Relaxed structures from a DFT study of an adatom of Sn on free-standing monolayer GaS

They can include metastable forms and reference structures, such as a clean host or a free molecule. Learned potentials proposed many of the starting structures, and made any amorphous part.

A slab (Ga72S72Sn, charge +2), relaxed in r2SCAN+rVV10:
145
Lattice="21.4627 0 0 -10.7314 18.5873 0 0 0 21" pbc="T T F"
S 0.003 2.128 7.305
S -8.887 17.524 7.31
S 8.892 17.525 7.307
S 3.596 2.075 7.405
S 7.162 2.067 7.441
S 10.73 2.064 7.443
S 14.299 2.067 7.432
S 17.869 2.076 7.397
S -1.794 5.181 7.425
S 1.796 5.18 7.43
S 5.372 5.169 7.44
S 8.944 5.164 7.442
S 12.517 5.164 7.439
S 16.091 5.171 7.431
S -3.577 8.266 7.441
S 0.001 8.268 7.439
S 3.579 8.264 7.445
S 7.153 8.26 7.443
S 10.732 8.258 7.439
S 14.31 8.262 7.439
S 8.94 11.35 7.433
S -5.362 11.356 7.442
S -1.788 11.36 7.447
S 1.788 11.359 7.446
S 5.363 11.355 7.441
S 12.524 11.351 7.433
S -7.14 14.443 7.427
S 7.143 14.442 7.422
S 10.733 14.437 7.397
S -3.571 14.454 7.442
S -0.001 14.456 7.447
S 3.571 14.453 7.438
S -5.346 17.552 7.431
S -1.785 17.554 7.446
S 1.783 17.554 7.441
S 5.347 17.552 7.421
Ga 0.003 0.002 8.153
Ga 3.591 0.003 8.433
Ga 17.873 0.003 8.424
Ga 1.798 3.107 8.431
Ga 19.667 3.106 8.425
Ga 8.94 15.475 8.424
Ga 12.524 15.476 8.427
Ga 7.174 0.007 8.516
Ga 10.732 0.003 8.521
Ga 14.29 0.007 8.507
Ga 5.39 3.112 8.503
Ga 8.953 3.105 8.519
Ga 12.51 3.105 8.514
Ga 16.072 3.113 8.492
Ga 0 6.212 8.5
Ga 3.593 6.209 8.514
Ga 7.165 6.201 8.519
Ga 10.732 6.196 8.517
Ga 14.298 6.201 8.513
Ga 17.87 6.209 8.507
Ga -1.79 9.298 8.519
Ga 1.79 9.298 8.52
Ga 5.369 9.292 8.521
Ga 8.945 9.282 8.515
Ga 12.519 9.282 8.513
Ga 16.095 9.292 8.518
Ga -3.574 12.388 8.52
Ga 0 12.391 8.523
Ga 3.574 12.387 8.518
Ga 7.151 12.372 8.507
Ga 10.732 12.363 8.493
Ga 14.313 12.372 8.509
Ga -5.352 15.482 8.503
Ga -1.784 15.488 8.522
Ga 1.784 15.488 8.518
Ga 5.353 15.482 8.494
Ga 0.002 0.005 10.552
Ga 14.286 0.009 10.947
Ga 3.67 0.063 10.88
Ga 17.792 0.062 10.871
Ga 1.889 3.146 10.878
Ga 5.417 3.127 10.946
Ga 16.045 3.128 10.935
Ga 19.574 3.146 10.872
Ga 0 6.205 10.935
Ga 17.866 6.211 10.947
Ga 10.732 12.332 10.936
Ga 7.151 12.367 10.947
Ga 14.312 12.367 10.949
Ga 8.951 15.376 10.871
Ga 12.513 15.376 10.874
Ga -5.358 15.485 10.938
Ga 5.359 15.485 10.93
Ga 7.178 0.009 10.956
Ga 10.732 0.004 10.961
Ga 8.957 3.106 10.96
Ga 12.507 3.106 10.955
Ga 3.597 6.211 10.954
Ga 7.169 6.203 10.96
Ga 10.731 6.196 10.958
Ga 14.295 6.203 10.954
Ga -1.789 9.296 10.958
Ga 1.79 9.296 10.96
Ga 5.369 9.292 10.962
Ga 8.944 9.278 10.955
Ga 12.52 9.278 10.954
Ga 16.094 9.292 10.959
Ga -3.575 12.39 10.96
Ga 0 12.391 10.962
Ga 3.576 12.389 10.957
Ga -1.786 15.489 10.961
Ga 1.786 15.489 10.957
S -0.001 1.98 11.86
S -9.018 17.597 11.856
S 9.017 17.597 11.85
S 3.588 2.072 12.011
S 7.161 2.068 12.038
S 10.733 2.066 12.04
S 14.304 2.068 12.03
S 17.873 2.072 12.001
S -1.787 5.14 12.007
S 1.786 5.141 12.012
S 5.371 5.167 12.037
S 8.946 5.165 12.04
S 12.519 5.164 12.036
S 16.092 5.166 12.03
S 0 8.247 12.032
S -3.576 8.257 12.036
S 3.577 8.258 12.04
S 7.156 8.262 12.04
S 10.732 8.26 12.036
S 14.308 8.26 12.037
S -5.369 11.361 12.037
S -1.79 11.357 12.038
S 1.791 11.358 12.038
S 5.369 11.363 12.037
S 8.943 11.353 12.03
S 12.52 11.352 12.031
S 10.731 14.442 12.004
S -7.173 14.469 12.011
S -3.589 14.463 12.033
S 0.001 14.458 12.039
S 3.591 14.464 12.027
S 7.172 14.47 12.006
S -5.385 17.563 12.015
S -1.79 17.555 12.041
S 1.794 17.555 12.036
S 5.386 17.563 12.007
Sn 10.728 18.581 13.695

A slab (Ga72S72Sn, charge +2), relaxed in r2SCAN+rVV10:
145
Lattice="21.4627 0 0 -10.7314 18.5873 0 0 0 21" pbc="T T F"
S 0.019 2.077 7.336
S 17.865 2.077 7.337
S 8.942 17.533 7.336
S 3.587 2.07 7.428
S 7.156 2.068 7.428
S 10.727 2.068 7.428
S 14.296 2.07 7.428
S -1.79 5.209 7.353
S 1.796 5.171 7.428
S 5.371 5.167 7.429
S 8.942 5.165 7.432
S 12.513 5.167 7.43
S 16.087 5.171 7.428
S -3.583 8.273 7.419
S 0.003 8.273 7.419
S 3.579 8.263 7.428
S 7.155 8.261 7.432
S 10.729 8.261 7.432
S 14.304 8.263 7.428
S -5.368 11.359 7.426
S -1.79 11.363 7.422
S 1.788 11.359 7.426
S 5.365 11.356 7.428
S 8.942 11.352 7.429
S 12.518 11.356 7.428
S -7.148 14.448 7.419
S 3.569 14.448 7.419
S 7.151 14.446 7.429
S 10.732 14.446 7.428
S -3.576 14.456 7.422
S -0.004 14.456 7.422
S -8.905 17.533 7.353
S 5.325 17.533 7.353
S -5.355 17.554 7.419
S -1.79 17.556 7.426
S 1.776 17.554 7.419
Ga -1.789 3.129 8.324
Ga -10.706 18.573 8.324
Ga 7.127 18.572 8.324
Ga 1.791 3.1 8.444
Ga 16.092 3.101 8.444
Ga 8.942 15.486 8.444
Ga 7.162 0.003 8.501
Ga 10.722 0.003 8.501
Ga 5.386 3.11 8.503
Ga 8.942 3.104 8.506
Ga 12.497 3.11 8.503
Ga -3.579 6.215 8.471
Ga -0.001 6.215 8.471
Ga 3.597 6.209 8.503
Ga 7.161 6.201 8.508
Ga 10.723 6.201 8.508
Ga 14.286 6.209 8.503
Ga -1.79 9.305 8.494
Ga 1.794 9.3 8.501
Ga 5.37 9.291 8.506
Ga 8.942 9.286 8.508
Ga 12.514 9.291 8.506
Ga 16.09 9.301 8.501
Ga -3.577 12.393 8.5
Ga -0.002 12.393 8.5
Ga 3.574 12.384 8.501
Ga 7.153 12.367 8.503
Ga 10.731 12.367 8.503
Ga 14.31 12.384 8.501
Ga -8.928 15.48 8.471
Ga -5.358 15.485 8.494
Ga -1.79 15.489 8.5
Ga 1.778 15.485 8.494
Ga 5.348 15.48 8.471
Ga -7.139 18.579 8.471
Ga 3.559 18.579 8.471
Ga -1.789 3.204 10.744
Ga -10.642 18.536 10.744
Ga 7.062 18.534 10.744
Ga 3.6 0 10.912
Ga 7.161 0.003 10.94
Ga 10.722 0.003 10.94
Ga 14.283 0 10.912
Ga 5.401 3.114 10.943
Ga 8.942 3.105 10.946
Ga 12.483 3.114 10.943
Ga 1.915 3.173 10.899
Ga 15.968 3.173 10.899
Ga -3.589 6.218 10.912
Ga 0.01 6.218 10.912
Ga 3.608 6.22 10.943
Ga 7.162 6.202 10.949
Ga 10.721 6.202 10.949
Ga 14.276 6.22 10.943
Ga -1.79 9.303 10.932
Ga 1.793 9.3 10.94
Ga 5.37 9.291 10.946
Ga 8.942 9.283 10.949
Ga 12.513 9.291 10.946
Ga 16.09 9.3 10.94
Ga -3.577 12.393 10.939
Ga -0.002 12.393 10.939
Ga 3.574 12.384 10.94
Ga 7.149 12.352 10.943
Ga 10.735 12.353 10.943
Ga 14.31 12.385 10.94
Ga 8.942 15.342 10.899
Ga -8.931 15.47 10.912
Ga -5.36 15.486 10.932
Ga -1.79 15.489 10.939
Ga 1.781 15.486 10.932
Ga 5.351 15.47 10.913
S -0.052 2.037 11.874
S 17.936 2.037 11.873
S 8.942 17.614 11.874
S 3.584 2.063 12.011
S 7.157 2.064 12.027
S 10.726 2.064 12.027
S 14.3 2.063 12.012
S -1.79 5.138 11.978
S 1.788 5.172 12.011
S 5.369 5.167 12.029
S 8.942 5.164 12.028
S 12.514 5.167 12.029
S 16.095 5.172 12.012
S -3.576 8.253 12.008
S -0.003 8.253 12.009
S 3.576 8.266 12.026
S 7.153 8.262 12.028
S 10.73 8.262 12.028
S 14.307 8.266 12.026
S -5.366 11.36 12.019
S -1.79 11.357 12.015
S 1.787 11.36 12.019
S 5.361 11.357 12.027
S 8.942 11.354 12.029
S 12.522 11.357 12.026
S -7.162 14.463 12.009
S -3.581 14.459 12.015
S 0.001 14.459 12.015
S 3.582 14.463 12.009
S 7.146 14.452 12.011
S 10.737 14.452 12.011
S -8.967 17.568 11.977
S -5.375 17.558 12.009
S -1.79 17.555 12.019
S 1.796 17.558 12.009
S 5.387 17.568 11.978
Sn 19.673 1.034 13.664

A slab (Ga72S72Sn, net moment 2 μB), relaxed in r2SCAN+rVV10:
145
Lattice="21.4627 0 0 -10.7314 18.5873 0 0 0 21" pbc="T T F"
S 0 2.074 6.928
S 3.577 2.065 6.942
S 7.154 2.065 6.939
S 10.732 2.065 6.939
S 14.309 2.066 6.94
S 17.886 2.075 6.928
S -1.788 5.161 6.948
S 1.789 5.166 6.939
S 5.366 5.163 6.939
S 8.943 5.163 6.939
S 12.521 5.164 6.939
S 16.097 5.166 6.939
S -3.576 8.261 6.942
S 0 8.261 6.942
S 3.577 8.261 6.941
S 7.154 8.261 6.939
S 10.732 8.261 6.939
S 14.31 8.262 6.941
S -5.365 11.359 6.942
S -1.788 11.359 6.943
S 1.788 11.359 6.941
S 5.363 11.357 6.937
S 8.943 11.359 6.94
S 12.523 11.357 6.939
S -7.155 14.458 6.948
S -3.577 14.456 6.942
S 0 14.456 6.941
S 3.579 14.457 6.946
S 7.146 14.452 6.927
S 10.739 14.452 6.928
S -8.935 17.55 6.928
S -5.363 17.553 6.939
S -1.789 17.554 6.941
S 1.786 17.553 6.937
S 5.357 17.55 6.926
S 8.943 17.554 6.96
Ga 0.017 0.01 7.996
Ga 7.155 0 8.014
Ga 10.731 0 8.013
Ga 14.305 -0.001 8.012
Ga 17.867 0.01 7.994
Ga 1.789 3.101 8.014
Ga 5.367 3.098 8.014
Ga 8.943 3.098 8.013
Ga 12.519 3.098 8.013
Ga 16.097 3.102 8.013
Ga 19.674 3.093 8.016
Ga -3.578 6.197 8.017
Ga 0.002 6.197 8.017
Ga 3.578 6.196 8.014
Ga 7.154 6.196 8.013
Ga 10.732 6.196 8.013
Ga 14.309 6.196 8.015
Ga -5.365 9.294 8.016
Ga -1.788 9.294 8.017
Ga 1.789 9.294 8.016
Ga 5.366 9.293 8.014
Ga 8.943 9.293 8.013
Ga 12.52 9.293 8.014
Ga -7.154 12.39 8.017
Ga -3.576 12.391 8.017
Ga 0 12.391 8.016
Ga 3.577 12.39 8.015
Ga 7.151 12.389 8.012
Ga 10.735 12.389 8.013
Ga -5.364 15.49 8.017
Ga -1.788 15.489 8.016
Ga 1.787 15.49 8.015
Ga 5.37 15.492 8.015
Ga 8.942 15.469 7.996
Ga 12.516 15.492 8.016
Ga -7.151 18.585 8.014
Ga 0.056 0.032 10.43
Ga 17.83 0.032 10.428
Ga 12.52 3.098 10.45
Ga 8.943 9.293 10.45
Ga 8.943 15.424 10.429
Ga 3.578 -0.002 10.452
Ga 7.155 0.001 10.452
Ga 10.732 0 10.451
Ga 14.309 -0.002 10.45
Ga 1.788 3.099 10.452
Ga 5.367 3.099 10.451
Ga 8.944 3.098 10.451
Ga 16.099 3.099 10.452
Ga 19.674 3.089 10.457
Ga -3.578 6.195 10.454
Ga 0.001 6.195 10.454
Ga 3.578 6.196 10.452
Ga 7.155 6.196 10.45
Ga 10.732 6.196 10.451
Ga 14.309 6.195 10.452
Ga -5.365 9.294 10.454
Ga -1.788 9.294 10.454
Ga 1.789 9.294 10.453
Ga 5.367 9.294 10.451
Ga 12.52 9.294 10.452
Ga -7.155 12.391 10.453
Ga -3.577 12.392 10.454
Ga 0.001 12.392 10.454
Ga 3.579 12.391 10.452
Ga 7.153 12.393 10.45
Ga 10.733 12.392 10.451
Ga -5.365 15.491 10.453
Ga -1.788 15.489 10.453
Ga 1.789 15.491 10.452
Ga 5.374 15.495 10.456
Ga 12.512 15.493 10.457
S 8.942 17.554 11.438
S 0.003 2.066 11.542
S 3.578 2.066 11.522
S 7.155 2.066 11.525
S 10.732 2.066 11.525
S 14.309 2.065 11.521
S 17.883 2.065 11.542
S -1.788 5.159 11.524
S 1.79 5.163 11.527
S 5.367 5.163 11.525
S 8.943 5.163 11.524
S 12.52 5.163 11.525
S 16.097 5.163 11.527
S -3.576 8.261 11.528
S 0.001 8.261 11.528
S 3.578 8.261 11.525
S 7.155 8.261 11.525
S 10.731 8.261 11.525
S 14.308 8.261 11.526
S -5.366 11.359 11.528
S -1.788 11.359 11.528
S 1.79 11.36 11.527
S 5.367 11.359 11.526
S 8.943 11.359 11.521
S 12.52 11.358 11.527
S -7.157 14.459 11.524
S -3.577 14.457 11.528
S 0.001 14.457 11.527
S 3.582 14.459 11.522
S 7.155 14.454 11.541
S 10.73 14.454 11.542
S -8.941 17.557 11.542
S -5.365 17.555 11.527
S -1.788 17.555 11.525
S 1.789 17.555 11.526
S 5.364 17.557 11.542
Sn 8.937 17.559 14.074

A slab (Ga72S72Sn), relaxed in r2SCAN+rVV10:
145
Lattice="21.4627 0 0 -10.7314 18.5873 0 0 0 21" pbc="T T F"
S 3.676 2.026 7.225
S 1.789 5.254 7.209
S 7.213 2.057 7.32
S 10.761 2.065 7.349
S 5.38 5.179 7.328
S 8.96 5.182 7.349
S 5.326 17.531 7.32
S 0.052 2.121 7.354
S 14.327 2.068 7.384
S 12.526 5.18 7.387
S 16.089 5.174 7.407
S -3.593 8.256 7.415
S -0.02 8.263 7.382
S 3.583 8.282 7.362
S 7.163 8.289 7.369
S 10.734 8.291 7.394
S 14.298 8.281 7.415
S -1.805 11.347 7.401
S -5.387 11.373 7.419
S 1.778 11.353 7.381
S 5.367 11.37 7.393
S 8.946 11.392 7.422
S 12.507 11.392 7.428
S -3.586 14.446 7.395
S -0.008 14.439 7.382
S 3.569 14.444 7.392
S -7.181 14.489 7.435
S 7.156 14.473 7.42
S -5.345 17.542 7.369
S -1.772 17.537 7.361
S 1.787 17.543 7.373
S 17.941 2.107 7.494
S -1.802 5.126 7.48
S 10.72 14.496 7.451
S -8.961 17.614 7.461
S 8.985 17.581 7.471
Ga 1.954 3.195 8.298
Ga 3.618 0.037 8.448
Ga 7.174 0.003 8.421
Ga 10.731 0.002 8.433
Ga 5.399 3.087 8.365
Ga 8.968 3.108 8.411
Ga 12.523 3.107 8.442
Ga 0.037 6.185 8.433
Ga 3.558 6.188 8.391
Ga 7.158 6.208 8.416
Ga 10.727 6.216 8.448
Ga 1.784 9.283 8.446
Ga 3.572 18.578 8.437
Ga 7.111 18.561 8.368
Ga 16.095 3.114 8.467
Ga 14.3 6.213 8.478
Ga 17.872 6.198 8.498
Ga -5.374 9.308 8.489
Ga -1.794 9.284 8.478
Ga 5.363 9.294 8.452
Ga 8.938 9.313 8.468
Ga 12.51 9.322 8.486
Ga -7.167 12.424 8.501
Ga -3.584 12.391 8.481
Ga -0.009 12.377 8.463
Ga 3.565 12.376 8.463
Ga 7.142 12.4 8.486
Ga 10.726 12.428 8.511
Ga -5.362 15.502 8.475
Ga -1.793 15.482 8.454
Ga 1.775 15.478 8.452
Ga 5.349 15.491 8.458
Ga 8.93 15.512 8.524
Ga -8.956 15.555 8.515
Ga 0.013 0.121 8.599
Ga -1.648 3.067 8.571
Ga 1.911 2.906 10.694
Ga 5.433 3.097 10.803
Ga 8.962 3.109 10.847
Ga 3.516 6.098 10.834
Ga 7.025 18.478 10.761
Ga 3.689 0.026 10.9
Ga 7.194 0.007 10.861
Ga 10.724 0 10.87
Ga 0.546 0.793 10.904
Ga 12.477 3.109 10.879
Ga 15.93 3.149 10.899
Ga 0.027 6.125 10.874
Ga 7.148 6.206 10.851
Ga 10.713 6.217 10.885
Ga 14.278 6.222 10.917
Ga 17.853 6.196 10.926
Ga 5.337 9.249 10.888
Ga -5.379 9.313 10.927
Ga -1.788 9.259 10.914
Ga 1.779 9.252 10.883
Ga 8.93 9.307 10.906
Ga 12.503 9.324 10.923
Ga -7.173 12.441 10.938
Ga -3.579 12.382 10.917
Ga -0.01 12.364 10.9
Ga 3.552 12.354 10.899
Ga 7.115 12.359 10.923
Ga 10.722 12.432 10.949
Ga -5.358 15.498 10.911
Ga -1.794 15.477 10.891
Ga 1.762 15.468 10.888
Ga 5.321 15.459 10.905
Ga -8.982 15.616 10.945
Ga 3.533 18.573 10.879
Ga 8.873 15.425 10.967
Ga -1.721 3.046 11.058
S 8.887 17.598 11.795
S 17.754 2.005 11.859
S 3.72 2.095 11.929
S 7.208 2.074 11.921
S 1.759 4.976 11.886
S 5.366 5.153 11.889
S 8.931 5.168 11.936
S 3.551 8.182 11.932
S 14.232 2.048 11.984
S 10.721 2.064 11.951
S -1.813 5.174 11.986
S 12.492 5.169 11.967
S 16.055 5.169 12.016
S 0.005 8.2 11.959
S -3.596 8.26 11.999
S 7.145 8.253 11.96
S 10.717 8.272 11.981
S 14.289 8.279 11.997
S -1.791 11.331 11.983
S 1.771 11.318 11.971
S 5.329 11.312 11.98
S -5.381 11.38 11.999
S 8.926 11.369 11.996
S 12.508 11.386 12.012
S -3.572 14.448 11.983
S -0.013 14.435 11.97
S 3.54 14.427 11.97
S 7.08 14.414 12.023
S -7.179 14.521 11.992
S 10.714 14.508 12.033
S -1.77 17.548 11.953
S 1.763 17.54 11.956
S 5.298 17.533 11.985
S -5.285 17.556 11.977
S -8.892 17.703 11.977
S -0.506 1.921 12.708
Sn 19.054 0.582 13.791

A slab (Ga72S72Sn, charge +1, net moment 1 μB), relaxed in r2SCAN+rVV10:
145
Lattice="21.4627 0 0 -10.7314 18.5873 0 0 0 21" pbc="T T F"
S 0 2.086 7.185
S 3.578 2.073 7.225
S 7.15 2.068 7.223
S 10.722 2.065 7.214
S 14.293 2.064 7.199
S 17.869 2.075 7.179
S -1.788 5.178 7.206
S 1.793 5.164 7.244
S 5.365 5.167 7.236
S 8.937 5.167 7.224
S 12.511 5.168 7.211
S 16.09 5.178 7.199
S -3.575 8.267 7.217
S 0.006 8.262 7.231
S 3.58 8.26 7.241
S 7.151 8.263 7.236
S 10.725 8.264 7.224
S 14.304 8.269 7.214
S -5.362 11.358 7.218
S -1.782 11.357 7.225
S 1.794 11.356 7.236
S 5.367 11.358 7.241
S 8.939 11.357 7.236
S 12.516 11.361 7.223
S -7.145 14.447 7.209
S -3.569 14.453 7.218
S 0.005 14.452 7.225
S 3.58 14.451 7.23
S 7.156 14.453 7.243
S 10.724 14.452 7.224
S -8.911 17.536 7.162
S 5.353 17.547 7.206
S 8.925 17.545 7.185
S -5.353 17.551 7.209
S -1.786 17.552 7.218
S 1.784 17.55 7.217
Ga 17.867 0.013 8.238
Ga 19.654 3.108 8.24
Ga -10.713 18.576 8.155
Ga 7.164 0.001 8.292
Ga 10.729 0.002 8.291
Ga 14.296 0.005 8.281
Ga 1.786 3.095 8.281
Ga 5.375 3.104 8.302
Ga 8.941 3.102 8.295
Ga 12.507 3.103 8.282
Ga 16.071 3.113 8.259
Ga -0.003 6.203 8.298
Ga 3.587 6.202 8.315
Ga 7.158 6.199 8.308
Ga 10.727 6.199 8.294
Ga 14.298 6.204 8.282
Ga 17.875 6.205 8.282
Ga -5.368 9.295 8.291
Ga -1.788 9.295 8.299
Ga 1.791 9.295 8.312
Ga 5.368 9.293 8.316
Ga 8.942 9.289 8.308
Ga 12.516 9.293 8.295
Ga -7.15 12.383 8.292
Ga -3.573 12.388 8.295
Ga 0.003 12.39 8.304
Ga 3.577 12.389 8.312
Ga 7.154 12.381 8.315
Ga 10.731 12.38 8.302
Ga -8.931 15.478 8.264
Ga -5.355 15.484 8.285
Ga -1.783 15.488 8.295
Ga 1.788 15.488 8.298
Ga 5.358 15.489 8.298
Ga 8.945 15.494 8.28
Ga -7.137 18.582 8.265
Ga -10.653 18.544 10.571
Ga 7.165 -0.001 10.73
Ga 10.729 0.003 10.729
Ga 14.292 0.01 10.721
Ga 17.818 0.047 10.673
Ga 1.865 3.122 10.731
Ga 5.387 3.103 10.741
Ga 8.946 3.101 10.733
Ga 12.507 3.105 10.72
Ga 16.056 3.122 10.697
Ga 19.599 3.133 10.674
Ga -0.005 6.196 10.734
Ga 7.161 6.197 10.747
Ga 10.729 6.197 10.733
Ga 14.296 6.204 10.72
Ga 17.869 6.205 10.722
Ga -1.79 9.293 10.737
Ga 1.789 9.293 10.75
Ga 8.944 9.287 10.747
Ga 12.519 9.289 10.733
Ga 16.094 9.293 10.729
Ga -7.148 12.382 10.73
Ga -3.574 12.388 10.733
Ga 0.001 12.391 10.742
Ga 3.578 12.392 10.75
Ga 10.738 12.37 10.741
Ga 8.961 15.41 10.73
Ga -8.922 15.465 10.703
Ga -5.355 15.483 10.723
Ga -1.784 15.488 10.734
Ga 1.788 15.491 10.736
Ga 5.363 15.493 10.734
Ga -7.123 18.581 10.704
Ga 3.591 6.202 10.753
Ga 5.369 9.292 10.755
Ga 7.156 12.377 10.753
S -0.041 2.02 11.719
S 8.963 17.613 11.718
S 3.589 2.047 11.816
S 7.161 2.061 11.813
S 10.732 2.067 11.805
S 14.301 2.073 11.793
S 17.858 2.081 11.782
S -1.8 5.15 11.799
S 1.783 5.152 11.822
S 5.37 5.159 11.826
S 8.947 5.161 11.815
S 12.519 5.164 11.801
S 16.086 5.166 11.793
S -3.581 8.256 11.806
S -0.004 8.25 11.817
S 3.576 8.259 11.831
S 7.157 8.259 11.827
S 10.735 8.259 11.815
S 14.308 8.26 11.805
S -5.364 11.356 11.808
S -1.789 11.355 11.814
S 1.789 11.359 11.824
S 5.367 11.361 11.831
S 8.949 11.358 11.825
S 12.527 11.356 11.813
S -7.15 14.456 11.799
S -3.576 14.456 11.807
S 0.003 14.459 11.814
S 3.585 14.466 11.817
S 7.161 14.467 11.822
S 10.753 14.456 11.815
S -8.941 17.553 11.764
S -5.363 17.551 11.8
S -1.785 17.554 11.809
S 1.791 17.56 11.806
S 5.372 17.572 11.798
Sn 20.554 0.525 13.838

A slab (Ga72S72Sn, charge +2), relaxed in HSE06:
145
Lattice="21.5908 0 0 -10.7954 18.6982 0 0 0 21" pbc="T T F"
S 0 2.139 7.299
S -8.943 17.628 7.302
S 8.942 17.628 7.306
S 3.616 2.087 7.389
S 7.205 2.079 7.413
S 10.795 2.077 7.418
S 14.385 2.079 7.417
S 17.975 2.087 7.395
S -1.806 5.21 7.412
S 1.806 5.21 7.41
S 5.404 5.2 7.413
S 8.998 5.195 7.414
S 12.592 5.195 7.416
S 16.187 5.2 7.416
S -3.601 8.313 7.421
S 0 8.315 7.417
S 3.6 8.314 7.42
S 7.197 8.31 7.417
S 10.795 8.307 7.416
S 14.394 8.31 7.418
S -5.397 11.423 7.421
S -1.8 11.427 7.421
S 1.799 11.427 7.421
S 5.396 11.424 7.422
S 8.993 11.418 7.416
S 12.597 11.418 7.415
S -7.187 14.529 7.412
S -3.595 14.541 7.417
S 0 14.543 7.422
S 3.594 14.541 7.42
S 7.186 14.53 7.416
S 10.794 14.523 7.394
S -5.381 17.657 7.412
S -1.796 17.659 7.42
S 1.796 17.659 7.422
S 5.381 17.657 7.416
Ga 0.001 0.001 8.133
Ga 3.614 0.004 8.41
Ga 17.977 0.004 8.415
Ga 1.81 3.127 8.407
Ga 19.781 3.128 8.41
Ga 8.992 15.566 8.414
Ga 12.599 15.566 8.41
Ga 7.217 0.008 8.481
Ga 10.795 0.004 8.487
Ga 14.373 0.008 8.485
Ga 5.426 3.132 8.469
Ga 9.006 3.124 8.482
Ga 12.583 3.124 8.484
Ga 16.164 3.133 8.474
Ga 0 6.25 8.472
Ga 3.616 6.246 8.48
Ga 7.209 6.237 8.482
Ga 10.795 6.232 8.483
Ga 14.381 6.238 8.484
Ga 17.975 6.246 8.483
Ga 5.401 9.347 8.487
Ga 8.998 9.335 8.483
Ga 12.593 9.336 8.483
Ga 16.189 9.347 8.487
Ga -1.801 9.354 8.486
Ga 1.801 9.354 8.486
Ga 7.194 12.443 8.485
Ga 10.795 12.433 8.472
Ga 14.397 12.444 8.482
Ga -3.596 12.461 8.486
Ga 0 12.465 8.487
Ga 3.595 12.461 8.488
Ga -5.384 15.573 8.473
Ga -1.795 15.581 8.486
Ga 1.794 15.581 8.488
Ga 5.383 15.573 8.477
Ga -0.001 0.001 10.553
Ga 7.221 0.011 10.945
Ga 14.37 0.011 10.949
Ga 3.691 0.065 10.881
Ga 17.898 0.064 10.886
Ga 5.454 3.149 10.935
Ga 9.011 3.126 10.946
Ga 12.58 3.126 10.948
Ga 16.136 3.149 10.94
Ga 1.903 3.166 10.879
Ga 19.687 3.166 10.882
Ga -0.001 6.242 10.931
Ga 3.62 6.248 10.944
Ga 7.212 6.241 10.946
Ga 10.795 6.232 10.947
Ga 14.378 6.24 10.948
Ga 17.97 6.248 10.947
Ga 8.997 9.331 10.948
Ga 12.593 9.331 10.947
Ga -1.801 9.351 10.949
Ga 1.8 9.351 10.948
Ga 7.194 12.439 10.948
Ga 10.795 12.4 10.938
Ga 14.396 12.439 10.946
Ga -3.597 12.463 10.949
Ga 0 12.465 10.95
Ga 9.005 15.467 10.886
Ga 12.585 15.466 10.882
Ga -5.391 15.577 10.932
Ga -1.797 15.581 10.949
Ga 5.39 15.577 10.936
Ga 10.795 0.005 10.951
Ga 5.402 9.347 10.951
Ga 16.188 9.346 10.951
Ga 3.597 12.463 10.95
Ga 1.797 15.581 10.95
S 0 1.983 11.861
S -9.079 17.707 11.862
S 9.08 17.708 11.866
S 3.616 2.089 12
S 7.205 2.082 12.018
S 10.795 2.079 12.021
S 14.384 2.082 12.022
S 17.973 2.089 12.004
S -1.799 5.175 12.002
S 1.798 5.175 12
S 5.406 5.199 12.017
S 8.999 5.195 12.018
S 12.591 5.195 12.019
S 16.185 5.2 12.021
S -3.598 8.308 12.02
S 0 8.298 12.014
S 3.598 8.308 12.019
S 7.198 8.309 12.02
S 10.795 8.307 12.019
S 14.392 8.309 12.021
S -5.4 11.428 12.02
S -1.801 11.426 12.017
S 1.8 11.425 12.018
S 5.399 11.427 12.021
S 8.995 11.416 12.021
S 12.595 11.416 12.02
S -3.61 14.549 12.014
S -0.001 14.544 12.018
S 3.608 14.549 12.016
S 10.796 14.519 12.003
S -7.213 14.553 12.003
S 7.213 14.553 12.006
S -5.415 17.668 12.001
S -1.802 17.66 12.02
S 1.801 17.66 12.022
S 5.414 17.668 12.006
Sn 0.003 0.004 13.701
